Relaxed structures: Pm-3m NiAl(110) on P63/mmc CaIn2P2(10-10)

6 cells of NiAl(110) on 1 of CaIn2P2(10-10), with [1-10] along [1-210]; the film is strained by +1.6% and −0.1% in the plane and −0.5% along its normal. The learned potential PET-MAD placed the film on the substrate, for up to three pairs of terminations. DFT then relaxed up to 6 Å on each side of the interface, with the rest of the substrate held and the rest of the film rigid, and the same atoms of each slab alone.

The interface (36 Al, 14 Ca, 28 In, 36 Ni and 28 P atoms), relaxed in r2SCAN+rVV10:
142
Lattice="4.0356 0 0 0 17.422 0 0 0 50.4" pbc="T T F"
In 4.032 11.68 6.598
In 0 14.463 6.583
P 2.015 10.34 7.285
P 2.017 15.808 7.274
Ca 4.033 0.169 8.618
Ca 4.033 8.543 8.618
P 2.014 1.776 9.646
P 2.016 6.936 9.641
In 2.015 11.673 9.667
In 2.017 14.475 9.66
In 4.032 2.977 10.735
In 4.035 5.742 10.732
P 4.033 10.515 10.812
P 4.034 15.623 10.811
Ca 2.016 0.076 11.978
Ca 2.015 8.633 11.975
P 0 1.789 13.154
P 0 6.922 13.154
In 0 11.677 13.154
In 0 14.456 13.154
In 2.018 2.966 14.319
In 2.018 5.745 14.319
P 2.018 10.5 14.319
P 2.018 15.633 14.319
Ca 0 0 15.484
Ca 0 8.711 15.484
P 2.018 1.789 16.649
P 2.018 6.922 16.649
In 2.018 11.677 16.649
In 2.018 14.456 16.649
In 0 2.966 17.814
In 0 5.745 17.814
P 0 10.5 17.814
P 0 15.633 17.814
Ca 2.018 0 18.979
Ca 2.018 8.711 18.979
P 0 1.789 20.144
P 0 6.922 20.144
In 0 11.677 20.144
In 0 14.456 20.144
In 2.018 2.966 21.309
In 2.018 5.745 21.309
P 2.018 10.5 21.309
P 2.018 15.633 21.309
Ca 0 0 22.474
Ca 0 8.711 22.474
P 2.018 1.789 23.639
P 2.018 6.922 23.639
In 2.018 11.677 23.639
In 2.018 14.456 23.639
In 0 2.966 24.803
In 0 5.745 24.803
P 0 10.5 24.803
P 0 15.633 24.803
Ca 2.019 8.787 25.995
Ca 2.018 17.347 25.995
P 0.001 1.738 27.086
P 0.001 6.974 27.086
In 0.002 11.648 27.251
In 0.001 14.487 27.252
In 2.019 2.974 28.117
In 2.019 5.738 28.117
P 2.019 10.487 28.356
P 2.019 15.648 28.357
Ca 0.003 8.868 29.495
Ca 0.002 17.267 29.497
P 2.022 1.851 30.426
P 2.022 6.863 30.425
In 0.005 2.773 31.665
In 0.005 5.944 31.665
Al 2.026 8.746 33.703
Al 2.026 11.624 33.669
Al 2.026 14.518 33.669
Al 2.026 17.396 33.703
Ni 0.007 4.359 33.773
Ni 0.008 1.413 33.948
Al 2.025 2.861 33.87
Al 2.025 5.858 33.87
Ni 0.008 7.306 33.947
Ni 0.009 10.182 33.868
Ni 0.009 13.071 33.867
Ni 0.009 15.96 33.868
Ni 2.026 1.411 35.817
Al 0.008 2.916 35.825
Ni 2.026 4.36 35.779
Al 0.008 5.804 35.825
Ni 2.026 7.308 35.817
Al 0.009 8.765 35.815
Ni 2.026 10.189 35.802
Al 0.009 11.629 35.772
Ni 2.027 13.071 35.791
Al 0.009 14.513 35.772
Ni 2.026 15.953 35.802
Al 0.009 17.377 35.815
Ni 0.009 1.443 37.792
Al 2.027 2.907 37.805
Ni 0.009 4.36 37.82
Al 2.027 5.812 37.805
Ni 0.009 7.276 37.792
Al 2.027 8.735 37.816
Ni 0.009 10.19 37.798
Al 2.027 11.627 37.802
Ni 0.009 13.071 37.781
Al 2.027 14.514 37.802
Ni 0.009 15.951 37.798
Al 2.027 17.407 37.816
Al 0.009 0.004 39.814
Ni 2.027 1.456 39.822
Al 0.009 2.908 39.814
Ni 2.027 4.359 39.822
Al 0.009 5.812 39.814
Ni 2.027 7.263 39.822
Al 0.009 8.715 39.814
Ni 2.027 10.167 39.822
Al 0.009 11.619 39.814
Ni 2.027 13.07 39.822
Al 0.009 14.523 39.814
Ni 2.027 15.974 39.822
Al 2.027 0.005 41.831
Ni 0.009 1.456 41.776
Al 2.027 2.909 41.831
Ni 0.009 4.359 41.776
Al 2.027 5.812 41.831
Ni 0.009 7.263 41.776
Al 2.027 8.716 41.831
Ni 0.009 10.167 41.776
Al 2.027 11.62 41.831
Ni 0.009 13.07 41.776
Al 2.027 14.523 41.831
Ni 0.009 15.974 41.776
Ni 2.026 1.456 43.735
Ni 2.026 4.36 43.735
Ni 2.026 7.264 43.735
Ni 2.026 10.167 43.735
Ni 2.026 13.071 43.735
Ni 2.026 15.975 43.735
Al 0.009 0.005 43.875
Al 0.009 2.909 43.875
Al 0.009 5.812 43.875
Al 0.009 8.716 43.875
Al 0.009 11.62 43.875
Al 0.009 14.524 43.875

The strained slab of Pm-3m NiAl(110) alone (36 Al and 36 Ni atoms), relaxed in r2SCAN+rVV10:
72
Lattice="4.0356 0 0 0 17.422 0 0 0 24" pbc="T T F"
Al 2.028 0.004 6.907
Al 2.028 2.908 6.907
Al 2.028 5.812 6.907
Al 2.028 8.716 6.906
Al 2.028 11.619 6.907
Al 2.028 14.523 6.906
Ni 0.01 1.456 7.09
Ni 0.01 4.36 7.09
Ni 0.01 7.265 7.09
Ni 0.01 10.167 7.09
Ni 0.01 13.071 7.09
Ni 0.01 15.974 7.09
Al 0.01 0.004 8.977
Ni 2.028 1.456 9.011
Al 0.01 2.908 8.977
Ni 2.028 4.36 9.011
Al 0.01 5.812 8.977
Ni 2.028 7.264 9.011
Al 0.01 8.716 8.978
Ni 2.028 10.167 9.011
Al 0.01 11.619 8.977
Ni 2.028 13.071 9.011
Al 0.01 14.523 8.978
Ni 2.028 15.974 9.011
Al 2.028 0.004 10.995
Ni 0.01 1.456 10.975
Al 2.028 2.908 10.995
Ni 0.01 4.36 10.975
Al 2.028 5.811 10.995
Ni 0.01 7.263 10.975
Al 2.028 8.715 10.995
Ni 0.01 10.167 10.975
Al 2.028 11.619 10.995
Ni 0.01 13.07 10.975
Al 2.028 14.523 10.995
Ni 0.01 15.975 10.975
Al 0.01 0.004 12.996
Ni 2.028 1.456 13.004
Al 0.01 2.908 12.996
Ni 2.028 4.359 13.004
Al 0.01 5.812 12.996
Ni 2.028 7.263 13.004
Al 0.01 8.715 12.996
Ni 2.028 10.167 13.004
Al 0.01 11.619 12.996
Ni 2.028 13.07 13.004
Al 0.01 14.523 12.996
Ni 2.028 15.974 13.004
Al 2.028 0.005 15.013
Ni 0.01 1.456 14.958
Al 2.028 2.908 15.013
Ni 0.01 4.359 14.958
Al 2.028 5.812 15.013
Ni 0.01 7.263 14.958
Al 2.028 8.716 15.013
Ni 0.01 10.167 14.958
Al 2.028 11.619 15.013
Ni 0.01 13.07 14.958
Al 2.028 14.523 15.013
Ni 0.01 15.974 14.958
Ni 2.027 1.456 16.918
Ni 2.027 4.36 16.918
Ni 2.027 7.264 16.918
Ni 2.027 10.167 16.918
Ni 2.027 13.071 16.918
Ni 2.027 15.975 16.918
Al 0.01 0.005 17.057
Al 0.01 2.909 17.057
Al 0.01 5.812 17.057
Al 0.01 8.716 17.057
Al 0.01 11.62 17.057
Al 0.01 14.523 17.057
